Relaxed structures from a DFT study of Ti(CH2)(CH3)Cp2 adsorbed on Si-terminated TiSi(210) (axes b < c < a)

They can include metastable forms and reference structures, such as a clean host or a free molecule. Learned potentials proposed many of the starting structures, and made any amorphous part.

A slab (C12H15Si64Ti65), relaxed in rev-vdW-DF2 with the first 72 atoms held:
156
Lattice="13.9654 0 0 -0.3216 13.9617 0 0 0 27.5" pbc="T T F"
Si 6.966 1.031 6
Si 13.211 1.752 6
Si 3.394 4.522 6
Si 9.639 5.242 6
Si -0.178 8.012 6
Si 6.067 8.733 6
Si 10.216 11.503 6
Si 2.496 12.223 6
Ti 4.547 0.161 6.142
Ti 8.825 2.804 6.142
Ti 0.975 3.652 6.142
Ti 5.253 6.295 6.142
Ti 11.369 7.142 6.142
Ti 1.682 9.785 6.142
Ti 7.797 10.633 6.142
Ti 12.075 13.275 6.142
Ti 1.365 0.478 6.636
Ti 5.644 3.121 6.636
Ti 11.759 3.969 6.636
Ti 2.072 6.612 6.636
Ti 8.187 7.459 6.636
Ti 12.466 10.102 6.636
Ti 4.616 10.95 6.636
Ti 8.894 13.593 6.636
Si 10.945 1.531 6.778
Si 3.225 2.251 6.778
Si 7.373 5.021 6.778
Si 13.618 5.742 6.778
Si 3.802 8.511 6.778
Si 10.047 9.232 6.778
Si 0.23 12.002 6.778
Si 6.475 12.723 6.778
Si 1.505 2.589 8.426
Si 7.75 3.309 8.426
Si 11.899 6.079 8.426
Si 4.179 6.8 8.426
Si 8.327 9.57 8.426
Si 0.607 10.29 8.426
Si 4.755 13.06 8.426
Si 11.001 13.781 8.426
Ti 6.936 0.871 8.568
Ti 13.052 1.719 8.568
Ti 3.365 4.362 8.568
Ti 9.48 5.209 8.568
Ti 13.758 7.852 8.568
Ti 5.908 8.7 8.568
Ti 10.186 11.343 8.568
Ti 2.336 12.19 8.568
Ti 3.755 1.188 9.062
Ti 9.87 2.036 9.062
Ti 0.183 4.679 9.062
Ti 6.298 5.526 9.062
Ti 10.577 8.169 9.062
Ti 2.727 9.017 9.062
Ti 7.005 11.66 9.062
Ti 13.12 12.507 9.062
Si 1.336 0.318 9.204
Si 5.484 3.088 9.204
Si 11.73 3.809 9.204
Si 1.913 6.579 9.204
Si 8.158 7.299 9.204
Si 12.306 10.069 9.204
Si 4.586 10.79 9.204
Si 8.735 13.559 9.204
Si 13.582 0.656 10.852
Si 5.862 1.377 10.852
Si 10.01 4.146 10.852
Si 2.29 4.867 10.852
Si 6.438 7.637 10.852
Si 12.683 8.357 10.852
Si 2.866 11.127 10.852
Si 9.112 11.848 10.852
Ti 1.481 2.415 11.041
Ti 7.58 3.286 11.033
Ti 11.87 5.912 11.039
Ti 4.004 6.773 11.039
Ti 8.295 9.4 11.029
Ti 0.437 10.263 11.038
Ti 4.734 12.884 11.044
Ti 10.829 13.753 11.036
Ti 7.979 0.092 11.507
Ti 12.26 2.738 11.504
Ti 4.402 3.584 11.509
Ti 8.681 6.231 11.523
Ti 0.831 7.08 11.509
Ti 5.117 9.718 11.505
Ti 11.225 10.575 11.507
Ti 1.541 13.211 11.508
Si 3.632 1.108 11.629
Si 9.798 1.911 11.615
Si 0.058 4.602 11.624
Si 6.215 5.398 11.623
Si 2.653 8.893 11.627
Si 6.885 11.582 11.626
Si 13.049 12.384 11.621
Si 10.433 8.114 11.677
Ti 6.378 7.512 13.342
Ti 13.57 0.534 13.353
Ti 5.73 1.353 13.357
Ti 9.941 4.009 13.371
Ti 2.161 4.849 13.357
Ti 12.573 8.338 13.351
Ti 2.85 11.004 13.353
Ti 8.992 11.835 13.35
Si 8.169 2.143 13.456
Si 0.371 3.001 13.532
Si 4.609 5.672 13.523
Si 10.791 6.482 13.469
Si 1.047 9.172 13.531
Si 7.209 9.967 13.492
Si 11.441 12.677 13.518
Si 3.628 13.467 13.533
Ti 10.423 0.823 13.757
Ti 2.529 1.721 13.769
Ti 6.885 4.3 13.765
Ti 12.924 5.214 13.758
Ti 3.29 7.801 13.766
Ti 13.689 11.302 13.76
Ti 5.781 12.189 13.765
Ti 9.37 8.709 13.988
Si 12.052 2.73 14.174
Si 4.401 3.399 14.19
Si 8.458 6.295 14.195
Si 0.818 6.895 14.193
Si 4.925 9.712 14.166
Si 11.261 10.408 14.152
Si 1.356 13.2 14.187
Si 7.642 13.863 14.196
C 8.625 4.818 15.36
H 9.57 4.235 15.488
H 7.796 4.184 15.749
H 10.233 8.7 15.831
H 6.056 7.729 15.922
H 8.425 9.121 15.85
H 11.457 5.36 16.002
C 9.264 8.618 16.4
H 6.013 5.093 16.483
C 6.478 7.249 16.807
C 11.055 5.677 16.963
Ti 8.803 6.535 17.038
C 6.444 5.869 17.113
H 11.687 7.805 17.091
H 9.471 9.297 17.244
C 11.153 6.964 17.525
H 10.074 3.801 17.707
C 10.308 4.853 17.852
C 7.05 7.932 17.913
H 7.177 9.007 18.002
C 7.022 5.684 18.388
C 10.441 6.959 18.75
H 7.142 4.733 18.899
C 7.377 6.969 18.893
C 9.954 5.642 18.965
H 10.312 7.809 19.416
H 9.39 5.304 19.829
H 7.813 7.178 19.865

A slab (C12H15Si64Ti65), relaxed in rev-vdW-DF2 with the first 72 atoms held:
156
Lattice="13.9654 0 0 -0.3216 13.9617 0 0 0 27.5" pbc="T T F"
Si 6.966 1.031 6
Si 13.211 1.752 6
Si 3.394 4.522 6
Si 9.639 5.242 6
Si -0.178 8.012 6
Si 6.067 8.733 6
Si 10.216 11.503 6
Si 2.496 12.223 6
Ti 4.547 0.161 6.142
Ti 8.825 2.804 6.142
Ti 0.975 3.652 6.142
Ti 5.253 6.295 6.142
Ti 11.369 7.142 6.142
Ti 1.682 9.785 6.142
Ti 7.797 10.633 6.142
Ti 12.075 13.275 6.142
Ti 1.365 0.478 6.636
Ti 5.644 3.121 6.636
Ti 11.759 3.969 6.636
Ti 2.072 6.612 6.636
Ti 8.187 7.459 6.636
Ti 12.466 10.102 6.636
Ti 4.616 10.95 6.636
Ti 8.894 13.593 6.636
Si 10.945 1.531 6.778
Si 3.225 2.251 6.778
Si 7.373 5.021 6.778
Si 13.618 5.742 6.778
Si 3.802 8.511 6.778
Si 10.047 9.232 6.778
Si 0.23 12.002 6.778
Si 6.475 12.723 6.778
Si 1.505 2.589 8.426
Si 7.75 3.309 8.426
Si 11.899 6.079 8.426
Si 4.179 6.8 8.426
Si 8.327 9.57 8.426
Si 0.607 10.29 8.426
Si 4.755 13.06 8.426
Si 11.001 13.781 8.426
Ti 6.936 0.871 8.568
Ti 13.052 1.719 8.568
Ti 3.365 4.362 8.568
Ti 9.48 5.209 8.568
Ti 13.758 7.852 8.568
Ti 5.908 8.7 8.568
Ti 10.186 11.343 8.568
Ti 2.336 12.19 8.568
Ti 3.755 1.188 9.062
Ti 9.87 2.036 9.062
Ti 0.183 4.679 9.062
Ti 6.298 5.526 9.062
Ti 10.577 8.169 9.062
Ti 2.727 9.017 9.062
Ti 7.005 11.66 9.062
Ti 13.12 12.507 9.062
Si 1.336 0.318 9.204
Si 5.484 3.088 9.204
Si 11.73 3.809 9.204
Si 1.913 6.579 9.204
Si 8.158 7.299 9.204
Si 12.306 10.069 9.204
Si 4.586 10.79 9.204
Si 8.735 13.559 9.204
Si 13.582 0.656 10.852
Si 5.862 1.377 10.852
Si 10.01 4.146 10.852
Si 2.29 4.867 10.852
Si 6.438 7.637 10.852
Si 12.683 8.357 10.852
Si 2.866 11.127 10.852
Si 9.112 11.848 10.852
Ti 1.485 2.418 11.032
Ti 7.582 3.274 11.029
Ti 11.875 5.907 11.036
Ti 4.012 6.767 11.039
Ti 8.303 9.399 11.038
Ti 0.434 10.262 11.041
Ti 4.732 12.885 11.039
Ti 10.825 13.756 11.044
Ti 7.972 0.104 11.505
Ti 12.249 2.744 11.507
Ti 4.404 3.587 11.523
Ti 8.689 6.229 11.507
Ti 0.83 7.084 11.504
Ti 5.112 9.72 11.509
Ti 11.226 10.57 11.508
Ti 1.535 13.21 11.509
Si 3.628 1.102 11.623
Si 9.795 1.914 11.626
Si 0.06 4.604 11.615
Si 10.455 8.095 11.621
Si 2.652 8.89 11.624
Si 6.882 11.583 11.627
Si 13.043 12.382 11.629
Si 6.246 5.382 11.676
Ti 5.738 1.314 13.342
Ti 13.561 0.524 13.357
Ti 9.999 4.026 13.35
Ti 2.154 4.795 13.371
Ti 6.421 7.526 13.351
Ti 12.562 8.343 13.353
Ti 2.852 10.998 13.357
Ti 8.988 11.828 13.353
Si 8.173 2.201 13.493
Si 0.329 2.98 13.456
Si 4.607 5.702 13.47
Si 10.785 6.494 13.517
Si 1.045 9.166 13.532
Si 7.199 9.983 13.531
Si 11.433 12.663 13.533
Si 3.618 13.465 13.522
Ti 10.428 0.825 13.765
Ti 2.515 1.746 13.764
Ti 12.922 5.204 13.757
Ti 3.289 7.805 13.758
Ti 9.359 8.71 13.76
Ti 13.681 11.294 13.769
Ti 5.777 12.195 13.766
Ti 6.866 4.334 13.987
Si 12.058 2.724 14.196
Si 4.473 3.365 14.194
Si 8.521 6.262 14.152
Si 0.826 6.876 14.174
Si 4.928 9.703 14.193
Si 11.218 10.386 14.187
Si 1.35 13.204 14.19
Si 7.649 13.873 14.166
C 2.993 3.497 15.359
H 2.387 4.427 15.487
H 2.378 2.652 15.747
H 6.827 5.198 15.83
H 5.948 0.991 15.914
H 7.296 3.401 15.851
H 3.461 6.339 16.007
C 6.771 4.228 16.4
H 3.317 0.892 16.494
C 5.465 1.404 16.802
Ti 4.701 3.713 17.039
C 3.788 5.942 16.968
C 4.089 1.341 17.118
H 5.899 6.627 17.099
H 7.446 4.453 17.244
C 5.071 6.072 17.531
H 1.936 4.913 17.708
C 6.144 1.991 17.903
C 2.981 5.174 17.855
H 7.216 2.14 17.983
C 3.901 1.913 18.395
C 5.083 5.358 18.756
H 2.951 2.012 18.913
C 5.182 2.297 18.89
C 3.778 4.838 18.968
H 5.934 5.25 19.423
H 3.453 4.264 19.831
H 5.388 2.738 19.86

A slab (C12H15Si64Ti65), relaxed in rev-vdW-DF2 with the first 72 atoms held:
156
Lattice="13.9654 0 0 -0.3216 13.9617 0 0 0 27.5" pbc="T T F"
Si 6.966 1.031 6
Si 13.211 1.752 6
Si 3.394 4.522 6
Si 9.639 5.242 6
Si -0.178 8.012 6
Si 6.067 8.733 6
Si 10.216 11.503 6
Si 2.496 12.223 6
Ti 4.547 0.161 6.142
Ti 8.825 2.804 6.142
Ti 0.975 3.652 6.142
Ti 5.253 6.295 6.142
Ti 11.369 7.142 6.142
Ti 1.682 9.785 6.142
Ti 7.797 10.633 6.142
Ti 12.075 13.275 6.142
Ti 1.365 0.478 6.636
Ti 5.644 3.121 6.636
Ti 11.759 3.969 6.636
Ti 2.072 6.612 6.636
Ti 8.187 7.459 6.636
Ti 12.466 10.102 6.636
Ti 4.616 10.95 6.636
Ti 8.894 13.593 6.636
Si 10.945 1.531 6.778
Si 3.225 2.251 6.778
Si 7.373 5.021 6.778
Si 13.618 5.742 6.778
Si 3.802 8.511 6.778
Si 10.047 9.232 6.778
Si 0.23 12.002 6.778
Si 6.475 12.723 6.778
Si 1.505 2.589 8.426
Si 7.75 3.309 8.426
Si 11.899 6.079 8.426
Si 4.179 6.8 8.426
Si 8.327 9.57 8.426
Si 0.607 10.29 8.426
Si 4.755 13.06 8.426
Si 11.001 13.781 8.426
Ti 6.936 0.871 8.568
Ti 13.052 1.719 8.568
Ti 3.365 4.362 8.568
Ti 9.48 5.209 8.568
Ti 13.758 7.852 8.568
Ti 5.908 8.7 8.568
Ti 10.186 11.343 8.568
Ti 2.336 12.19 8.568
Ti 3.755 1.188 9.062
Ti 9.87 2.036 9.062
Ti 0.183 4.679 9.062
Ti 6.298 5.526 9.062
Ti 10.577 8.169 9.062
Ti 2.727 9.017 9.062
Ti 7.005 11.66 9.062
Ti 13.12 12.507 9.062
Si 1.336 0.318 9.204
Si 5.484 3.088 9.204
Si 11.73 3.809 9.204
Si 1.913 6.579 9.204
Si 8.158 7.299 9.204
Si 12.306 10.069 9.204
Si 4.586 10.79 9.204
Si 8.735 13.559 9.204
Si 13.582 0.656 10.852
Si 5.862 1.377 10.852
Si 10.01 4.146 10.852
Si 2.29 4.867 10.852
Si 6.438 7.637 10.852
Si 12.683 8.357 10.852
Si 2.866 11.127 10.852
Si 9.112 11.848 10.852
Ti 1.481 2.416 11.042
Ti 7.58 3.283 11.039
Ti 11.874 5.906 11.04
Ti 4.005 6.77 11.037
Ti 8.298 9.401 11.046
Ti 0.437 10.258 11.038
Ti 4.731 12.889 11.039
Ti 10.831 13.749 11.03
Ti 7.99 0.097 11.519
Ti 12.256 2.741 11.509
Ti 4.403 3.587 11.508
Ti 8.682 6.229 11.509
Ti 0.83 7.077 11.507
Ti 5.113 9.727 11.503
Ti 11.224 10.567 11.503
Ti 1.543 13.211 11.507
Si 3.63 1.111 11.619
Si 9.807 1.91 11.619
Si 0.059 4.6 11.629
Si 6.222 5.4 11.624
Si 10.451 8.091 11.623
Si 2.651 8.889 11.624
Si 13.058 12.375 11.612
Si 6.868 11.594 11.665
Ti 5.717 1.393 13.345
Ti 2.85 10.989 13.349
Ti 13.574 0.526 13.353
Ti 10.003 4.024 13.354
Ti 2.157 4.849 13.356
Ti 6.428 7.507 13.353
Ti 12.548 8.346 13.354
Ti 9 11.871 13.37
Si 8.18 2.229 13.471
Si 0.371 2.994 13.536
Si 4.609 5.685 13.523
Si 10.769 6.492 13.528
Si 1.035 9.166 13.525
Si 7.202 9.985 13.515
Si 11.471 12.651 13.454
Si 3.629 13.468 13.492
Ti 10.414 0.793 13.765
Ti 2.528 1.718 13.758
Ti 6.849 4.329 13.773
Ti 12.912 5.199 13.769
Ti 3.263 7.784 13.762
Ti 9.356 8.709 13.759
Ti 13.688 11.29 13.764
Ti 5.743 12.16 13.926
Si 12.057 2.702 14.187
Si 4.376 3.413 14.186
Si 8.502 6.216 14.192
Si 0.8 6.888 14.183
Si 4.913 9.643 14.151
Si 11.22 10.397 14.183
Si 1.363 13.187 14.186
Si 7.549 13.917 14.166
H 9.318 12.45 15.416
C 8.9 13.488 15.444
H 10.058 0.202 15.786
H 5.119 13.097 15.829
H 5.874 11.395 15.884
H 5.93 1.442 16.24
H 8.566 10.395 16.243
H 8.54 2.101 16.305
C 5.669 12.347 16.443
C 6.616 1.261 17.066
C 7.985 1.61 17.102
C 8.476 10.904 17.202
H 4.935 12.008 17.193
Ti 7.55 13.155 17.257
H 10.431 11.983 17.371
C 9.451 11.755 17.786
H 6.451 10.283 17.897
C 7.353 10.865 18.058
C 6.281 0.654 18.304
C 8.508 1.208 18.355
H 5.301 0.275 18.584
H 9.536 1.337 18.685
C 8.921 12.252 18.996
C 7.443 0.645 19.109
C 7.615 11.706 19.162
H 9.427 12.924 19.683
H 6.945 11.883 19.999
H 7.513 0.269 20.124

A slab (C12H15Si64Ti65), relaxed in rev-vdW-DF2 with the first 72 atoms held:
156
Lattice="13.9654 0 0 -0.3216 13.9617 0 0 0 27.5" pbc="T T F"
Si 6.966 1.031 6
Si 13.211 1.752 6
Si 3.394 4.522 6
Si 9.639 5.242 6
Si -0.178 8.012 6
Si 6.067 8.733 6
Si 10.216 11.503 6
Si 2.496 12.223 6
Ti 4.547 0.161 6.142
Ti 8.825 2.804 6.142
Ti 0.975 3.652 6.142
Ti 5.253 6.295 6.142
Ti 11.369 7.142 6.142
Ti 1.682 9.785 6.142
Ti 7.797 10.633 6.142
Ti 12.075 13.275 6.142
Ti 1.365 0.478 6.636
Ti 5.644 3.121 6.636
Ti 11.759 3.969 6.636
Ti 2.072 6.612 6.636
Ti 8.187 7.459 6.636
Ti 12.466 10.102 6.636
Ti 4.616 10.95 6.636
Ti 8.894 13.593 6.636
Si 10.945 1.531 6.778
Si 3.225 2.251 6.778
Si 7.373 5.021 6.778
Si 13.618 5.742 6.778
Si 3.802 8.511 6.778
Si 10.047 9.232 6.778
Si 0.23 12.002 6.778
Si 6.475 12.723 6.778
Si 1.505 2.589 8.426
Si 7.75 3.309 8.426
Si 11.899 6.079 8.426
Si 4.179 6.8 8.426
Si 8.327 9.57 8.426
Si 0.607 10.29 8.426
Si 4.755 13.06 8.426
Si 11.001 13.781 8.426
Ti 6.936 0.871 8.568
Ti 13.052 1.719 8.568
Ti 3.365 4.362 8.568
Ti 9.48 5.209 8.568
Ti 13.758 7.852 8.568
Ti 5.908 8.7 8.568
Ti 10.186 11.343 8.568
Ti 2.336 12.19 8.568
Ti 3.755 1.188 9.062
Ti 9.87 2.036 9.062
Ti 0.183 4.679 9.062
Ti 6.298 5.526 9.062
Ti 10.577 8.169 9.062
Ti 2.727 9.017 9.062
Ti 7.005 11.66 9.062
Ti 13.12 12.507 9.062
Si 1.336 0.318 9.204
Si 5.484 3.088 9.204
Si 11.73 3.809 9.204
Si 1.913 6.579 9.204
Si 8.158 7.299 9.204
Si 12.306 10.069 9.204
Si 4.586 10.79 9.204
Si 8.735 13.559 9.204
Si 13.582 0.656 10.852
Si 5.862 1.377 10.852
Si 10.01 4.146 10.852
Si 2.29 4.867 10.852
Si 6.438 7.637 10.852
Si 12.683 8.357 10.852
Si 2.866 11.127 10.852
Si 9.112 11.848 10.852
Ti 1.481 2.418 11.038
Ti 7.577 3.281 11.041
Ti 11.876 5.904 11.039
Ti 4.003 6.775 11.044
Ti 8.307 9.398 11.032
Ti 0.438 10.255 11.029
Ti 4.732 12.888 11.036
Ti 10.834 13.748 11.039
Ti 7.973 0.103 11.504
Ti 12.256 2.739 11.509
Ti 4.404 3.59 11.508
Ti 8.679 6.229 11.509
Ti 0.829 7.085 11.505
Ti 5.105 9.725 11.507
Ti 11.226 10.568 11.523
Ti 1.545 13.21 11.507
Si 3.634 1.114 11.621
Si 9.796 1.909 11.624
Si 0.06 4.602 11.627
Si 6.221 5.402 11.629
Si 10.45 8.083 11.623
Si 2.651 8.895 11.627
Si 6.882 11.585 11.615
Si 13.068 12.363 11.676
Ti 12.56 8.294 13.342
Ti 13.565 0.544 13.352
Ti 5.74 1.362 13.353
Ti 9.995 4.017 13.357
Ti 2.166 4.847 13.353
Ti 6.417 7.505 13.357
Ti 2.856 11.007 13.351
Ti 8.976 11.775 13.371
Si 8.189 2.185 13.532
Si 0.377 3.002 13.531
Si 4.611 5.682 13.533
Si 10.761 6.484 13.522
Si 1.03 9.182 13.493
Si 7.151 9.961 13.456
Si 11.428 12.682 13.469
Si 3.641 13.475 13.518
Ti 10.433 0.824 13.758
Ti 2.537 1.729 13.761
Ti 6.859 4.313 13.769
Ti 12.92 5.214 13.767
Ti 3.284 7.805 13.765
Ti 9.338 8.727 13.765
Ti 5.779 12.184 13.757
Ti 13.688 11.315 13.986
Si 12.071 2.722 14.193
Si 4.396 3.405 14.187
Si 8.494 6.223 14.189
Si 0.827 6.892 14.167
Si 4.915 9.704 14.196
Si 11.295 10.345 14.195
Si 1.377 13.243 14.153
Si 7.649 13.856 14.174
C 9.815 10.479 15.36
H 9.21 11.41 15.485
H 9.198 9.636 15.747
H 13.637 12.178 15.831
H 12.802 7.992 15.934
H 0.143 10.382 15.856
H 10.306 13.329 16.003
C 13.585 11.211 16.404
H 10.163 7.867 16.466
C 12.3 8.394 16.816
Ti 11.515 10.696 17.045
C 10.616 12.93 16.968
C 10.919 8.319 17.107
H 12.731 13.6 17.131
H 0.296 11.438 17.246
C 11.892 13.049 17.55
H 8.747 11.913 17.68
C 9.792 12.165 17.842
C 12.954 8.983 17.931
H 0.058 9.142 18.031
C 10.703 8.888 18.381
C 11.883 12.331 18.771
H 9.743 8.978 18.882
C 11.971 9.278 18.901
C 10.571 11.819 18.964
H 12.724 12.215 19.45
H 10.23 11.244 19.82
H 12.157 9.717 19.877
